Relaxed crystal structures

CdAl2SiP4 (I-42m), relaxed in r2SCAN+rVV10:
{"group": "I-42m", "cell": {"a": 5.567, "c": 10.693}, "sites": [["Cd", "2a", 0, 0, 0], ["Si", "2b", 0, 0, 0.5], ["Al", "4d", 0, 0.5, 0.25], ["P", "8i", 0.2728, 0.2728, 0.1273]]}

CdGa2SiN4 (Pmn21), relaxed in r2SCAN+rVV10:
{"group": "Pmn2_1", "cell": {"a": 6.521, "b": 5.431, "c": 5.21}, "sites": [["Cd", "2a", 0, 0.8379, 0.995], ["Si", "2a", 0, 0.1852, 0.4969], ["Ga", "4b", 0.2512, 0.3311, -0.004], ["N", "4b", 0.2109, 0.3366, 0.3666], ["N", "2a", 0, 0.8681, 0.4253], ["N", "2a", 0, 0.2217, 0.8305]]}

CdGa2GeN4 (Pmn21), relaxed in r2SCAN+rVV10:
{"group": "Pmn2_1", "cell": {"a": 6.591, "b": 5.559, "c": 5.294}, "sites": [["Cd", "2a", 0, 0.8352, 0.996], ["Ge", "2a", 0, 0.1822, 0.497], ["Ga", "4b", 0.2507, 0.3335, 0.9966], ["N", "4b", 0.2201, 0.3438, 0.362], ["N", "2a", 0, 0.8532, 0.4207], ["N", "2a", 0, 0.2144, 0.8476]]}

CdGa2GeN4 (I-42m), relaxed in r2SCAN+rVV10:
{"group": "I-42m", "cell": {"a": 4.68, "c": 8.84}, "sites": [["Cd", "2a", 0, 0, 0], ["Ge", "2b", 0, 0, 0.5], ["Ga", "4d", 0, 0.5, 0.25], ["N", "8i", 0.2819, 0.2819, 0.1327]]}

ZnGa2GeN4 (I-42m), relaxed in r2SCAN+rVV10:
{"group": "I-42m", "cell": {"a": 4.514, "c": 8.848}, "sites": [["Zn", "2a", 0, 0, 0], ["Ge", "2b", 0, 0, 0.5], ["Ga", "4d", 0, 0.5, 0.25], ["N", "8i", 0.2658, 0.2658, 0.1252]]}

ZnGa2GeN4 (Pmn21), relaxed in r2SCAN+rVV10:
{"group": "Pmn2_1", "cell": {"a": 6.38, "b": 5.467, "c": 5.175}, "sites": [["Zn", "2a", 0, 0.8357, 0.996], ["Ge", "2a", 0, 0.1718, 0.4969], ["Ga", "4b", 0.2507, 0.3318, 0.9965], ["N", "4b", 0.2352, 0.3336, 0.3721], ["N", "2a", 0, 0.8474, 0.3897], ["N", "2a", 0, 0.1845, 0.8565]]}

CdAl2SiN4 (Pmn21), relaxed in r2SCAN+rVV10:
{"group": "Pmn2_1", "cell": {"a": 6.437, "b": 5.363, "c": 5.129}, "sites": [["Cd", "2a", 0, 0.8353, 0.995], ["Si", "2a", 0, 0.1862, 0.4969], ["Al", "4b", 0.2509, 0.3328, 0.9952], ["N", "4b", 0.2099, 0.3433, 0.3605], ["N", "2a", 0, 0.8621, 0.4332], ["N", "2a", 0, 0.2259, 0.8365]]}

CdBeSi2N4 (Pmn21), relaxed in r2SCAN+rVV10:
{"group": "Pmn2_1", "cell": {"a": 5.97, "b": 5.397, "c": 4.955}, "sites": [["Cd", "2a", 0, 0.8533, 0.995], ["Be", "2a", 0, 0.1993, 0.4921], ["Si", "4b", 0.2511, 0.3453, 0.9938], ["N", "4b", 0.2166, 0.3646, 0.344], ["N", "2a", 0, 0.8376, 0.4388], ["N", "2a", 0, 0.2315, 0.8499]]}

CdAl3SiN5 (P21), relaxed in r2SCAN+rVV10:
{"group": "P2_1", "cell": {"a": 6.38, "b": 5.107, "c": 13.523, "beta": 96.75}, "sites": [["Cd", "2a", 0.6853, 0.9958, 0.7363], ["Cd", "2a", 0.2175, 0.495, 0.867], ["Si", "2a", 0.7181, 0.4943, 0.8731], ["Si", "2a", 0.1823, 0.9983, 0.7254], ["Al", "2a", 0.9852, 0.9924, 0.9335], ["Al", "2a", 0.4816, 0.9923, 0.9333], ["Al", "2a", 0.9214, 0.496, 0.6669], ["Al", "2a", 0.4136, 0.4956, 0.6643], ["Al", "2a", 0.8878, 0.9948, 0.5309], ["Al", "2a", 0.3787, 0.9938, 0.5319], ["N", "2a", 0.6856, 0.4335, 0.7422], ["N", "2a", 0.2136, 0.931, 0.8546], ["N", "2a", 0.7227, 0.8337, 0.8903], ["N", "2a", 0.1808, 0.3387, 0.7135], ["N", "2a", 0.944, 0.3578, 0.937], ["N", "2a", 0.525, 0.3575, 0.9373], ["N", "2a", 0.9532, 0.864, 0.662], ["N", "2a", 0.3803, 0.8637, 0.6626], ["N", "2a", 0.8792, 0.3718, 0.5354], ["N", "2a", 0.3856, 0.3714, 0.5293]]}

CdAl2GeN4 (Pmn21), relaxed in r2SCAN+rVV10:
{"group": "Pmn2_1", "cell": {"a": 6.502, "b": 5.486, "c": 5.215}, "sites": [["Cd", "2a", 0, 0.8324, 0.996], ["Ge", "2a", 0, 0.1831, 0.4972], ["Al", "4b", 0.2504, 0.3347, 0.9962], ["N", "4b", 0.2189, 0.351, 0.3559], ["N", "2a", 0, 0.8472, 0.4285], ["N", "2a", 0, 0.2193, 0.8538]]}

CdAl2SnN4 (Pmn21), relaxed in r2SCAN+rVV10:
{"group": "Pmn2_1", "cell": {"a": 6.582, "b": 5.734, "c": 5.368}, "sites": [["Cd", "2a", 0, 0.8258, 0.998], ["Sn", "2a", 0, 0.1772, 0.4977], ["Al", "4b", 0.2498, 0.3395, 0.9982], ["N", "4b", 0.2341, 0.3653, 0.3474], ["N", "2a", 0, 0.8235, 0.4214], ["N", "2a", 0, 0.207, 0.8838]]}

CdAl2SiN4 (Pc), relaxed in r2SCAN+rVV10:
{"group": "Pn", "cell": {"a": 6.277, "b": 5.492, "c": 5.142, "beta": 90.07}, "sites": [["Cd", "2a", 0.25, 0.3379, 0], ["Al", "2a", 0.7483, 0.3183, -0.0022], ["Al", "2a", -0.002, 0.8455, -0.0015], ["Si", "2a", 0.4988, 0.8372, -0.0001], ["N", "2a", 0.2349, 0.3385, 0.4362], ["N", "2a", 0.7615, 0.2792, 0.364], ["N", "2a", 0.0274, 0.873, 0.3639], ["N", "2a", 0.4707, 0.8494, 0.3375]]}

CdAl2SiN4 (Cmc21), relaxed in r2SCAN+rVV10:
{"group": "Cmc2_1", "cell": {"a": 6.423, "b": 10.728, "c": 5.153}, "sites": [["Cd", "4a", 0, 0.1634, 0.995], ["Si", "4a", 0, 0.3373, 0.4916], ["Al", "8b", 0.2383, 0.4163, 0.9889], ["N", "8b", 0.212, 0.4184, 0.3561], ["N", "4a", 0, 0.1721, 0.4254], ["N", "4a", 0, 0.3499, 0.8289]]}

CdAl2SiN4 (Pnma), relaxed in r2SCAN+rVV10:
{"group": "Pnma", "cell": {"a": 10.738, "b": 6.424, "c": 5.242}, "sites": [["Cd", "4c", 0.3362, 0.25, 0.8326], ["Si", "4c", 0.1565, 0.25, 0.3289], ["Al", "8d", 0.0897, 0.5002, 0.8277], ["N", "8d", 0.0839, 0.46, 0.1881], ["N", "4c", 0.3188, 0.25, 0.2604], ["N", "4c", 0.1375, 0.25, 0.6626]]}
